Relaxed structures: In0.8125Ga0.1875As/In0.5Al0.5As0.5P0.5 on InP(001)

Each layer is strained to the substrate's lattice, and an alloy is one quasirandom cell.

A superlattice of the two layers (Al12As36Ga5In31P12), relaxed in r2SCAN:
96
Lattice="8.3226 0 0 0 8.3226 0 0 0 35.3037" pbc="T T T"
In 4.215 0.042 0.77
In 8.261 0.005 0.775
Ga 4.213 4.126 0.809
In 8.285 4.164 0.758
As 2.173 4.133 2.173
As 2.087 0.025 2.268
As 6.163 4.242 2.317
As 6.223 8.226 2.431
In 2.115 2.114 3.822
In 6.217 2.109 3.847
In 2.114 6.208 3.769
Ga 6.199 6.196 3.833
As 8.238 6.224 5.224
As 0.012 2.08 5.348
As 4.236 6.145 5.343
As 4.158 2.174 5.447
Ga 4.175 4.18 6.856
In 8.314 4.185 6.863
In 4.173 8.298 6.866
In 8.309 8.284 6.866
As 2.184 4.176 8.312
As 6.142 4.164 8.331
As 2.09 8.314 8.432
As 6.231 8.321 8.452
In 2.125 2.123 9.965
In 6.204 2.121 9.969
In 2.123 6.205 9.959
In 6.201 6.203 9.964
As 8.318 2.095 11.502
As 0.002 6.221 11.468
As 4.173 2.174 11.626
As 4.16 6.154 11.591
In 8.304 8.298 13.05
Ga 4.174 4.188 13.055
In 8.304 4.178 13.075
In 4.167 8.304 13.089
As 2.191 4.179 14.492
As 6.126 4.256 14.562
As 2.065 8.309 14.624
As 6.245 8.21 14.675
In 2.126 2.127 16.1
In 6.197 2.104 16.071
Ga 6.197 6.199 16.1
In 2.11 6.196 16.157
As 8.31 2.201 17.587
As 8.192 6.117 17.555
As 4.175 2.078 17.723
As 4.283 6.232 17.672
In 8.273 0.001 19.005
Al 8.232 4.15 19.038
Al 4.204 8.317 19.037
Al 4.24 4.156 19.052
As 2.07 4.184 20.281
P 6.24 4.061 20.403
As 2.177 8.306 20.406
As 6.135 0.1 20.537
In 2.114 2.127 21.91
Al 6.216 2.172 21.891
In 2.079 6.202 21.94
In 6.237 6.16 21.891
P 8.204 2.105 23.213
P 4.288 2.221 23.327
P 8.304 6.229 23.361
As 4.175 6.126 23.499
In 8.237 0.046 24.736
In 4.239 0.101 24.791
Al 4.198 4.07 24.838
In 8.284 4.121 24.786
P 2.175 4.028 26.126
As 2.059 0.12 26.239
P 6.144 4.142 26.242
P 6.257 0.017 26.351
Al 6.213 6.212 27.524
Al 6.261 2.113 27.559
Al 2.058 2.165 27.591
In 2.121 6.159 27.568
P 8.306 2.212 28.825
As 4.175 2.097 28.931
As 8.203 6.125 28.951
As 4.294 6.23 29.064
Al 4.198 0.047 30.332
In 8.287 0.09 30.282
Al 8.236 4.071 30.313
Al 4.247 4.114 30.371
As 2.064 4.126 31.573
As 2.176 0.032 31.701
P 6.259 4.017 31.705
As 6.144 0.14 31.814
In 6.263 6.171 33.117
Al 6.224 2.163 33.232
In 2.062 6.198 33.16
In 2.115 2.128 33.269
P 8.203 2.087 34.573
P 8.309 6.246 34.608
P 4.296 2.21 34.674
As 4.178 6.125 34.692
